Relaxed surfaces of YBaSb4Ag2LiMg2 (P21/m)

Miller indices refer to the conventional cell with roughly a = 8.1 Å, b = 4.7 Å, c = 15.6 Å, beta = 90.7°. A slab's termination, or an adsorbate's site, needn't be the most stable one. Unless it was free, the lattice is the bulk crystal's, which may come from another functional.

A (101) slab (8 Ag, 4 Ba, 4 Li, 8 Mg, 16 Sb and 4 Y atoms), relaxed in r2SCAN:
44
Lattice="4.6498 0 0 0 17.6816 0 0 0 28.8139" pbc="T T F"
Mg 3.487 1.776 8.231
Ag 1.162 11.301 8.476
Sb 1.162 3.27 8.67
Ba 3.487 5.986 8.748
Sb 3.487 12.828 8.664
Sb 1.162 8.55 9.019
Y 1.162 14.77 9.435
Sb 3.487 16.918 9.388
Mg 3.487 9.976 9.741
Ag 1.162 0.653 10.195
Li 3.487 1.884 11.111
Li 1.162 11.656 11.062
Ag 3.487 13.234 11.466
Mg 1.162 3.842 11.562
Sb 3.487 5.316 12.155
Sb 1.162 14.551 12.425
Ba 1.162 7.961 12.504
Y 3.487 16.663 12.667
Sb 3.487 10.593 12.77
Sb 1.162 1.209 12.984
Ag 3.487 2.823 13.62
Mg 1.162 12.022 13.868
Mg 3.487 5.659 14.946
Ag 1.162 14.859 15.194
Sb 3.487 16.473 15.83
Sb 1.162 7.089 16.044
Y 1.162 1.018 16.147
Ba 3.487 9.721 16.31
Sb 3.487 3.131 16.389
Sb 1.162 12.365 16.659
Ag 1.162 4.448 17.348
Mg 3.487 13.84 17.252
Li 1.162 15.797 17.703
Li 3.487 6.026 17.751
Ag 3.487 17.028 18.619
Mg 1.162 7.705 19.073
Sb 1.162 0.764 19.426
Y 3.487 2.912 19.378
Sb 3.487 9.132 19.795
Ba 1.162 11.695 20.066
Sb 3.487 14.411 20.144
Sb 1.162 4.853 20.15
Ag 3.487 6.381 20.338
Mg 1.162 15.905 20.583

A (101) slab (8 Ag, 4 Ba, 4 Li, 8 Mg, 16 Sb and 4 Y atoms), relaxed in r2SCAN with the first 18 atoms held:
44
Lattice="4.6498 0 0 0 17.6816 0 0 0 29.7529" pbc="T T F"
Sb 3.487 16.476 12.705
Sb 1.162 7.095 13.046
Ba 3.487 9.735 13.047
Y 1.162 1.013 13.056
Sb 1.162 12.326 13.292
Sb 3.487 3.064 13.488
Mg 3.487 13.785 13.859
Ag 1.162 4.429 14.244
Li 1.162 15.623 14.702
Li 3.487 5.889 15.051
Ag 3.487 17.083 15.509
Mg 1.162 7.727 15.894
Sb 1.162 0.767 16.265
Sb 3.487 9.187 16.461
Y 3.487 2.818 16.697
Ba 1.162 11.777 16.706
Sb 3.487 14.417 16.707
Sb 1.162 5.036 17.048
Li 3.487 2.541 8.375
Sb 1.162 14.599 9.047
Sb 3.487 5.235 9.222
Ag 3.487 13.112 9.182
Ba 1.162 7.917 9.385
Sb 1.162 1.093 9.553
Sb 3.487 10.373 9.577
Y 3.487 16.421 9.729
Mg 1.162 3.905 9.977
Mg 1.162 11.83 10.391
Ag 3.487 1.841 11.006
Ag 1.162 14.857 11.861
Mg 3.487 5.683 12.036
Mg 1.162 15.829 17.717
Ag 3.487 6.655 17.892
Ag 1.162 1.989 18.747
Mg 3.487 9.682 19.362
Mg 3.487 17.607 19.776
Y 1.162 5.091 20.024
Sb 3.487 2.738 20.2
Sb 1.162 11.14 20.176
Ba 3.487 13.595 20.368
Sb 1.162 16.278 20.531
Ag 1.162 8.4 20.571
Sb 3.487 6.913 20.706
Li 1.162 1.29 21.378

A (001) slab (4 Ag, 2 Ba, 2 Li, 4 Mg, 8 Sb and 2 Y atoms), relaxed in r2SCAN with the first 9 atoms held:
22
Lattice="4.6498 0 0 0 8.112 0 0 0 30.2401" pbc="T T F"
Sb 3.487 0.668 13.046
Sb 1.162 4.738 12.988
Ag 3.487 3.427 13.835
Ag 1.162 7.374 14.061
Li 1.162 2.026 14.741
Mg 1.162 4.763 15.887
Mg 3.487 0.415 15.963
Sb 3.487 3.224 16.751
Sb 1.162 7.338 16.982
Li 3.487 5.998 8.116
Sb 3.487 3.39 9.346
Sb 1.162 7.419 9.333
Ag 3.487 0.679 9.471
Ag 1.162 4.744 9.705
Y 1.162 2.024 11.222
Y 3.487 6.105 11.432
Ba 1.162 1.95 19.096
Ba 3.487 5.922 19.146
Sb 3.487 0.562 21.425
Sb 1.162 4.61 21.497
Mg 1.162 7.325 22.046
Mg 3.487 3.242 22.087

A (102) slab (8 Ag, 4 Ba, 4 Li, 8 Mg, 16 Sb and 4 Y atoms), relaxed in r2SCAN with the first 22 atoms held:
44
Lattice="4.6498 0 0 0 22.6695 0 0 0 25.7894" pbc="T T F"
Sb 1.162 6.434 10.896
Mg 3.487 7.998 10.974
Li 1.162 10.008 11.194
Sb 1.162 17.48 11.182
Ag 3.487 19.198 11.412
Ba 3.487 3.898 11.48
Ag 3.487 11.648 11.499
Y 3.487 15.264 11.549
Sb 1.162 13.182 11.786
Mg 3.487 22.351 11.881
Sb 1.162 1.392 12.312
Sb 3.487 9.496 13.477
Mg 1.162 11.207 13.908
Sb 3.487 20.376 14.004
Y 1.162 18.294 14.24
Ba 1.162 6.99 14.309
Ag 1.162 21.91 14.29
Ag 1.162 14.359 14.377
Li 3.487 0.881 14.595
Sb 3.487 16.078 14.607
Mg 1.162 2.891 14.815
Sb 3.487 4.454 14.893
Sb 3.487 3.472 7.985
Sb 3.487 14.572 8.256
Mg 1.162 4.882 8.47
Ba 1.162 1.08 8.555
Sb 3.487 10.282 8.938
Y 1.162 12.463 8.87
Li 3.487 17.436 8.997
Ag 1.162 8.664 9.109
Ag 1.162 15.615 9.203
Sb 3.487 21.154 9.171
Mg 1.162 19.987 9.915
Mg 3.487 13.571 15.874
Sb 1.162 12.404 16.618
Ag 3.487 17.942 16.587
Ag 3.487 2.225 16.68
Li 1.162 16.122 16.792
Sb 1.162 0.606 16.852
Y 3.487 21.095 16.92
Ba 3.487 9.808 17.235
Mg 3.487 6.007 17.319
Sb 1.162 18.986 17.533
Sb 1.162 7.416 17.804
